Relaxed structures from a DFT study of COS adsorbed on α-quartz SiO2(0001) with 9.7 geminal silanols per nm²

They can include metastable forms and reference structures, such as a clean host or a free molecule. Learned potentials proposed many of the starting structures, and made any amorphous part.

A slab (CH28O85SSi35), relaxed in r2SCAN+rVV10 with the first 56 atoms held:
150
Lattice="12.8783 0 0 -6.4392 11.153 0 0 0 26" pbc="T T F"
O 4.898 0.035 5
H 0.004 0.703 5.009
O 0.299 1.628 5
H 8.283 2.296 5.009
O 8.578 3.221 5
H 3.683 3.89 5.009
O 3.978 4.815 5
H -0.916 5.483 5.009
O -0.621 6.408 5
H 7.363 7.076 5.009
O 7.658 8.001 5
H 2.764 8.669 5.009
O 3.058 9.595 5
H -1.836 10.263 5.009
H 6.634 0.006 5.192
H 2.035 1.599 5.192
H 10.314 3.192 5.192
H 5.714 4.786 5.192
H 1.115 6.379 5.192
H -3.485 7.972 5.192
H 4.794 9.565 5.192
O 7.541 0.274 5.441
O 2.942 1.867 5.441
O -1.658 3.46 5.441
O 6.621 5.053 5.441
O 2.022 6.647 5.441
O -2.578 8.24 5.441
O 5.701 9.833 5.441
Si 4.106 0.968 6.098
Si -0.493 2.562 6.098
Si 7.786 4.155 6.098
Si 3.187 5.748 6.098
Si -1.413 7.341 6.098
Si 6.866 8.935 6.098
Si 2.267 10.528 6.098
O 9.677 0.513 6.697
O 5.077 2.107 6.697
O 0.478 3.7 6.697
O 8.757 5.293 6.697
O 4.157 6.887 6.697
O -0.442 8.48 6.697
O -5.042 10.073 6.697
O -0.869 1.538 7.291
O 7.41 3.131 7.291
O 2.81 4.724 7.291
O -1.789 6.317 7.291
O 6.49 7.911 7.291
O 1.891 9.504 7.291
O -2.709 11.097 7.291
Si 10.744 0.739 7.89
Si 6.144 2.333 7.89
Si 1.545 3.926 7.89
Si -3.054 5.519 7.89
Si 5.224 7.113 7.89
Si 0.625 8.706 7.89
Si -3.974 10.299 7.89
O 6.616 0.913 8.486
O 2.018 2.506 8.486
O 10.302 4.1 8.482
O 5.696 5.694 8.485
O 1.095 7.286 8.486
O -3.503 8.878 8.484
O 4.777 10.472 8.485
O 10.067 1.574 9.096
O 5.466 3.168 9.096
O 0.865 4.76 9.095
O 9.146 6.353 9.096
O 4.544 7.948 9.095
O -0.053 9.541 9.095
O -4.653 11.133 9.095
Si 1.746 1.474 9.698
Si 10.029 3.07 9.697
Si 5.428 4.662 9.7
Si 0.824 6.254 9.699
Si -3.772 7.847 9.698
Si 4.506 9.442 9.7
Si -0.093 11.035 9.701
O 4.894 0.09 10.377
O 0.293 1.683 10.371
O 8.575 3.282 10.365
O 3.975 4.87 10.375
O -0.629 6.459 10.375
O 7.654 8.054 10.375
O 3.057 9.655 10.38
O 7.488 0.119 10.821
O 2.886 1.708 10.821
O -1.71 3.305 10.819
O 6.571 4.901 10.818
O 1.966 6.49 10.819
O -2.63 8.086 10.818
O 5.65 9.678 10.818
Si 4.185 1.029 11.487
Si -0.412 2.623 11.484
Si 7.868 4.214 11.482
Si 3.266 5.811 11.483
Si -1.334 7.403 11.484
Si 6.947 8.996 11.484
Si 2.347 10.595 11.49
O 9.849 0.54 12.001
O 5.247 2.127 11.995
O 0.661 3.717 11.986
O 8.936 5.306 11.997
O 4.332 6.911 11.985
O -0.26 8.495 11.986
O -4.861 10.09 11.989
O 3.738 0.197 12.799
O -0.857 1.791 12.796
O 7.418 3.37 12.781
O 2.82 4.983 12.798
O -1.785 6.578 12.799
O 6.498 8.167 12.798
O 1.897 9.76 12.8
Si 10.77 0.891 13.289
Si 6.171 2.475 13.283
Si 1.57 4.075 13.281
Si -3.03 5.666 13.289
Si 5.248 7.259 13.277
Si 0.649 8.851 13.282
Si -3.952 10.446 13.284
O 6.897 1.22 13.996
O 2.311 2.826 13.994
O -2.273 4.426 13.998
O 5.991 6 13.972
O 1.392 7.601 13.992
O -3.214 9.196 13.998
O 5.075 10.787 13.987
H 6.485 0.352 14.178
H 1.902 1.958 14.182
H 10.184 3.574 14.23
H 5.575 5.133 14.155
H 0.982 6.732 14.179
H -3.623 8.328 14.184
H 4.662 9.923 14.183
O 1.563 0.192 14.291
H 8.914 1.616 14.331
O 9.87 1.789 14.315
H 4.295 3.188 14.28
O 5.25 3.38 14.294
H -0.311 4.777 14.278
O 0.643 4.971 14.288
H 7.962 6.377 14.255
O 8.918 6.562 14.296
H 3.373 7.954 14.285
O 4.328 8.146 14.298
H -1.234 9.545 14.28
O -0.28 9.741 14.292
H -5.831 11.151 14.28
O 7.99 3.785 15.755
C 7.342 4.388 16.506
S 6.477 5.2 17.508

A slab (CH28O85SSi35), relaxed in r2SCAN+rVV10 with the first 56 atoms held:
150
Lattice="12.8783 0 0 -6.4392 11.153 0 0 0 26" pbc="T T F"
O 4.898 0.035 5
H 0.004 0.703 5.009
O 0.299 1.628 5
H 8.283 2.296 5.009
O 8.578 3.221 5
H 3.683 3.89 5.009
O 3.978 4.815 5
H -0.916 5.483 5.009
O -0.621 6.408 5
H 7.363 7.076 5.009
O 7.658 8.001 5
H 2.764 8.669 5.009
O 3.058 9.595 5
H -1.836 10.263 5.009
H 6.634 0.006 5.192
H 2.035 1.599 5.192
H 10.314 3.192 5.192
H 5.714 4.786 5.192
H 1.115 6.379 5.192
H -3.485 7.972 5.192
H 4.794 9.565 5.192
O 7.541 0.274 5.441
O 2.942 1.867 5.441
O -1.658 3.46 5.441
O 6.621 5.053 5.441
O 2.022 6.647 5.441
O -2.578 8.24 5.441
O 5.701 9.833 5.441
Si 4.106 0.968 6.098
Si -0.493 2.562 6.098
Si 7.786 4.155 6.098
Si 3.187 5.748 6.098
Si -1.413 7.341 6.098
Si 6.866 8.935 6.098
Si 2.267 10.528 6.098
O 9.677 0.513 6.697
O 5.077 2.107 6.697
O 0.478 3.7 6.697
O 8.757 5.293 6.697
O 4.157 6.887 6.697
O -0.442 8.48 6.697
O -5.042 10.073 6.697
O -0.869 1.538 7.291
O 7.41 3.131 7.291
O 2.81 4.724 7.291
O -1.789 6.317 7.291
O 6.49 7.911 7.291
O 1.891 9.504 7.291
O -2.709 11.097 7.291
Si 10.744 0.739 7.89
Si 6.144 2.333 7.89
Si 1.545 3.926 7.89
Si -3.054 5.519 7.89
Si 5.224 7.113 7.89
Si 0.625 8.706 7.89
Si -3.974 10.299 7.89
O 6.622 0.914 8.482
O 2.017 2.507 8.486
O 10.296 4.099 8.485
O 5.695 5.692 8.485
O 1.097 7.286 8.486
O -3.502 8.879 8.486
O 4.779 10.473 8.486
O 10.065 1.573 9.095
O 5.466 3.167 9.096
O 0.865 4.762 9.095
O 9.146 6.354 9.096
O 4.544 7.947 9.095
O -0.052 9.542 9.096
O -4.651 11.135 9.096
Si 1.749 1.476 9.7
Si 10.025 3.067 9.698
Si 5.426 4.661 9.699
Si 0.827 6.256 9.701
Si -3.772 7.848 9.7
Si 4.505 9.441 9.699
Si -0.09 11.037 9.697
O 4.896 0.097 10.365
O 0.296 1.682 10.377
O 8.573 3.274 10.375
O 3.975 4.867 10.377
O -0.622 6.469 10.382
O 7.653 8.055 10.375
O 3.052 9.65 10.372
O 7.489 0.12 10.819
O 2.892 1.715 10.818
O -1.711 3.304 10.818
O 6.57 4.9 10.817
O 1.971 6.491 10.819
O -2.631 8.085 10.821
O 5.645 9.674 10.821
Si 4.189 1.028 11.482
Si -0.412 2.625 11.484
Si 7.867 4.217 11.483
Si 3.268 5.809 11.486
Si -1.333 7.408 11.491
Si 6.944 8.994 11.486
Si 2.348 10.59 11.484
O 9.86 0.53 11.987
O 5.257 2.119 11.999
O 0.655 3.722 11.987
O 8.939 5.311 11.986
O 4.338 6.903 11.991
O -0.271 8.508 12.002
O -4.869 10.091 11.992
O 3.738 0.184 12.781
O -0.861 1.798 12.799
O 7.415 3.392 12.798
O 2.818 4.981 12.8
O -1.784 6.575 12.802
O 6.498 8.164 12.799
O 1.902 9.759 12.796
Si 10.768 0.89 13.282
Si 6.171 2.481 13.288
Si 1.568 4.074 13.281
Si -3.032 5.666 13.283
Si 5.247 7.261 13.285
Si 0.65 8.86 13.29
Si -3.949 10.442 13.282
O 6.927 1.24 13.999
O 2.307 2.817 13.983
O -2.29 4.416 13.993
O 5.985 6.012 14.001
O 1.393 7.604 13.991
O -3.224 9.19 14.001
O 5.071 10.795 13.996
H 6.506 0.387 14.227
H 1.891 1.948 14.155
H 10.178 3.547 14.18
H 5.578 5.141 14.184
H 0.982 6.739 14.184
H -3.634 8.321 14.18
H 4.663 9.926 14.182
H 0.611 0.003 14.274
O 1.565 0.196 14.288
H 8.886 1.59 14.279
O 9.841 1.786 14.289
H 4.289 3.189 14.266
O 5.243 3.382 14.294
H -0.309 4.772 14.286
O 0.646 4.966 14.296
H 7.964 6.361 14.281
O 8.917 6.557 14.293
H 3.369 7.968 14.281
O 4.323 8.162 14.291
H -1.208 9.585 14.329
O -0.251 9.759 14.314
O 4.274 0.641 15.748
C 3.569 1.14 16.523
S 2.627 1.814 17.557

A slab (CH28O85SSi35), relaxed in r2SCAN+rVV10 with the first 56 atoms held:
150
Lattice="12.8783 0 0 -6.4392 11.153 0 0 0 26" pbc="T T F"
O 4.898 0.035 5
H 0.004 0.703 5.009
O 0.299 1.628 5
H 8.283 2.296 5.009
O 8.578 3.221 5
H 3.683 3.89 5.009
O 3.978 4.815 5
H -0.916 5.483 5.009
O -0.621 6.408 5
H 7.363 7.076 5.009
O 7.658 8.001 5
H 2.764 8.669 5.009
O 3.058 9.595 5
H -1.836 10.263 5.009
H 6.634 0.006 5.192
H 2.035 1.599 5.192
H 10.314 3.192 5.192
H 5.714 4.786 5.192
H 1.115 6.379 5.192
H -3.485 7.972 5.192
H 4.794 9.565 5.192
O 7.541 0.274 5.441
O 2.942 1.867 5.441
O -1.658 3.46 5.441
O 6.621 5.053 5.441
O 2.022 6.647 5.441
O -2.578 8.24 5.441
O 5.701 9.833 5.441
Si 4.106 0.968 6.098
Si -0.493 2.562 6.098
Si 7.786 4.155 6.098
Si 3.187 5.748 6.098
Si -1.413 7.341 6.098
Si 6.866 8.935 6.098
Si 2.267 10.528 6.098
O 9.677 0.513 6.697
O 5.077 2.107 6.697
O 0.478 3.7 6.697
O 8.757 5.293 6.697
O 4.157 6.887 6.697
O -0.442 8.48 6.697
O -5.042 10.073 6.697
O -0.869 1.538 7.291
O 7.41 3.131 7.291
O 2.81 4.724 7.291
O -1.789 6.317 7.291
O 6.49 7.911 7.291
O 1.891 9.504 7.291
O -2.709 11.097 7.291
Si 10.744 0.739 7.89
Si 6.144 2.333 7.89
Si 1.545 3.926 7.89
Si -3.054 5.519 7.89
Si 5.224 7.113 7.89
Si 0.625 8.706 7.89
Si -3.974 10.299 7.89
O 6.622 0.914 8.482
O 2.017 2.506 8.485
O 10.295 4.099 8.486
O 5.696 5.692 8.484
O 1.097 7.286 8.485
O -3.502 8.879 8.486
O 4.779 10.473 8.486
O 10.064 1.573 9.095
O 5.466 3.167 9.096
O 0.865 4.762 9.095
O 9.146 6.355 9.095
O 4.545 7.947 9.095
O -0.051 9.541 9.096
O -4.652 11.134 9.096
Si 1.749 1.476 9.7
Si 10.023 3.067 9.698
Si 5.427 4.662 9.698
Si 0.827 6.256 9.7
Si -3.772 7.848 9.7
Si 4.506 9.441 9.699
Si -0.089 11.037 9.697
O 4.896 0.096 10.365
O 0.296 1.684 10.375
O 8.571 3.273 10.375
O 3.975 4.868 10.376
O -0.622 6.468 10.381
O 7.655 8.057 10.377
O 3.053 9.65 10.372
O 7.49 0.12 10.819
O 2.892 1.715 10.818
O -1.713 3.303 10.818
O 6.57 4.901 10.817
O 1.972 6.493 10.817
O -2.63 8.086 10.82
O 5.646 9.675 10.821
Si 4.189 1.028 11.482
Si -0.413 2.625 11.483
Si 7.866 4.218 11.483
Si 3.268 5.811 11.484
Si -1.332 7.408 11.49
Si 6.945 8.996 11.487
Si 2.349 10.59 11.484
O 9.86 0.531 11.987
O 5.257 2.12 11.997
O 0.653 3.726 11.984
O 8.94 5.31 11.986
O 4.338 6.905 11.989
O -0.269 8.507 12
O -4.871 10.094 11.996
O 3.74 0.184 12.781
O -0.859 1.797 12.798
O 7.414 3.393 12.798
O 2.818 4.983 12.798
O -1.782 6.575 12.801
O 6.498 8.164 12.8
O 1.903 9.759 12.796
Si 10.769 0.89 13.281
Si 6.17 2.481 13.288
Si 1.569 4.074 13.276
Si -3.03 5.665 13.282
Si 5.247 7.261 13.284
Si 0.652 8.859 13.289
Si -3.947 10.442 13.284
O 6.927 1.241 13.997
O 2.314 2.814 13.968
O -2.287 4.415 13.992
O 5.985 6.011 13.998
O 1.396 7.601 13.987
O -3.221 9.188 13.997
O 5.072 10.794 13.995
H 6.505 0.39 14.229
H 1.898 1.947 14.154
H 10.181 3.547 14.179
H 5.577 5.142 14.184
H 0.983 6.738 14.183
H -3.632 8.32 14.179
H 4.662 9.926 14.182
H 0.618 0.004 14.282
O 1.573 0.195 14.295
H 8.888 1.592 14.277
O 9.843 1.786 14.288
H 4.283 3.193 14.252
O 5.239 3.377 14.294
H -0.307 4.767 14.286
O 0.648 4.958 14.299
H 7.965 6.359 14.28
O 8.919 6.555 14.292
H 3.369 7.966 14.28
O 4.323 8.16 14.291
H -1.206 9.583 14.329
O -0.249 9.756 14.314
O 4.319 0.623 15.753
C 3.673 1.232 16.5
S 2.809 2.053 17.496

A slab (CH28O85SSi35), relaxed in r2SCAN+rVV10 with the first 56 atoms held:
150
Lattice="12.8783 0 0 -6.4392 11.153 0 0 0 26" pbc="T T F"
O 4.898 0.035 5
H 0.004 0.703 5.009
O 0.299 1.628 5
H 8.283 2.296 5.009
O 8.578 3.221 5
H 3.683 3.89 5.009
O 3.978 4.815 5
H -0.916 5.483 5.009
O -0.621 6.408 5
H 7.363 7.076 5.009
O 7.658 8.001 5
H 2.764 8.669 5.009
O 3.058 9.595 5
H -1.836 10.263 5.009
H 6.634 0.006 5.192
H 2.035 1.599 5.192
H 10.314 3.192 5.192
H 5.714 4.786 5.192
H 1.115 6.379 5.192
H -3.485 7.972 5.192
H 4.794 9.565 5.192
O 7.541 0.274 5.441
O 2.942 1.867 5.441
O -1.658 3.46 5.441
O 6.621 5.053 5.441
O 2.022 6.647 5.441
O -2.578 8.24 5.441
O 5.701 9.833 5.441
Si 4.106 0.968 6.098
Si -0.493 2.562 6.098
Si 7.786 4.155 6.098
Si 3.187 5.748 6.098
Si -1.413 7.341 6.098
Si 6.866 8.935 6.098
Si 2.267 10.528 6.098
O 9.677 0.513 6.697
O 5.077 2.107 6.697
O 0.478 3.7 6.697
O 8.757 5.293 6.697
O 4.157 6.887 6.697
O -0.442 8.48 6.697
O -5.042 10.073 6.697
O -0.869 1.538 7.291
O 7.41 3.131 7.291
O 2.81 4.724 7.291
O -1.789 6.317 7.291
O 6.49 7.911 7.291
O 1.891 9.504 7.291
O -2.709 11.097 7.291
Si 10.744 0.739 7.89
Si 6.144 2.333 7.89
Si 1.545 3.926 7.89
Si -3.054 5.519 7.89
Si 5.224 7.113 7.89
Si 0.625 8.706 7.89
Si -3.974 10.299 7.89
O 6.618 0.913 8.484
O 2.016 2.505 8.483
O 10.295 4.098 8.485
O 5.697 5.693 8.485
O 1.096 7.286 8.485
O -3.502 8.879 8.485
O 4.779 10.473 8.485
O 10.066 1.574 9.096
O 5.466 3.168 9.096
O 0.867 4.761 9.096
O 9.147 6.353 9.096
O 4.546 7.948 9.095
O -0.052 9.541 9.096
O -4.652 11.134 9.096
Si 1.748 1.475 9.698
Si 10.027 3.068 9.7
Si 5.428 4.662 9.7
Si 0.828 6.255 9.699
Si -3.772 7.848 9.699
Si 4.509 9.442 9.699
Si -0.091 11.036 9.699
O 4.896 0.091 10.373
O 0.297 1.683 10.377
O 8.577 3.276 10.382
O 3.976 4.87 10.377
O -0.624 6.463 10.377
O 7.654 8.053 10.375
O 3.056 9.652 10.374
O 7.49 0.12 10.819
O 2.892 1.716 10.815
O -1.706 3.307 10.816
O 6.571 4.898 10.818
O 1.971 6.493 10.817
O -2.629 8.086 10.818
O 5.651 9.677 10.818
Si 4.189 1.033 11.482
Si -0.409 2.627 11.485
Si 7.868 4.218 11.489
Si 3.269 5.814 11.484
Si -1.331 7.406 11.485
Si 6.948 8.995 11.485
Si 2.35 10.592 11.484
O 9.858 0.535 11.988
O 5.259 2.126 11.988
O 0.661 3.721 11.988
O 8.936 5.314 11.994
O 4.338 6.91 11.988
O -0.261 8.502 11.988
O -4.858 10.088 11.987
O 3.736 0.203 12.792
O -0.861 1.801 12.799
O 7.414 3.392 12.803
O 2.819 4.988 12.799
O -1.781 6.579 12.799
O 6.498 8.169 12.799
O 1.903 9.762 12.796
Si 10.769 0.893 13.282
Si 6.165 2.483 13.285
Si 1.571 4.08 13.283
Si -3.03 5.675 13.287
Si 5.247 7.265 13.284
Si 0.652 8.858 13.281
Si -3.952 10.454 13.281
O 6.905 1.236 14.003
O 2.315 2.831 13.993
O -2.29 4.424 13.998
O 5.984 6.013 13.995
O 1.39 7.607 13.993
O -3.213 9.212 14.009
O 5.072 10.796 13.992
H 6.499 0.364 14.186
H 1.907 1.964 14.188
H 10.179 3.557 14.187
H 5.572 5.148 14.187
H 0.98 6.739 14.182
H -3.621 8.345 14.201
H 4.664 9.928 14.184
O 1.552 0.2 14.28
H 8.89 1.592 14.285
O 9.844 1.789 14.291
H 4.281 3.181 14.279
O 5.236 3.376 14.295
H -0.309 4.779 14.285
O 0.645 4.976 14.291
H 7.974 6.379 14.296
O 8.927 6.575 14.295
H 3.37 7.969 14.285
O 4.324 8.165 14.29
H -1.221 9.577 14.293
O -0.265 9.761 14.29
H -5.84 11.151 14.27
S 4.31 0.804 16.453
C -3.186 10.877 16.84
O -3.966 10.077 17.136
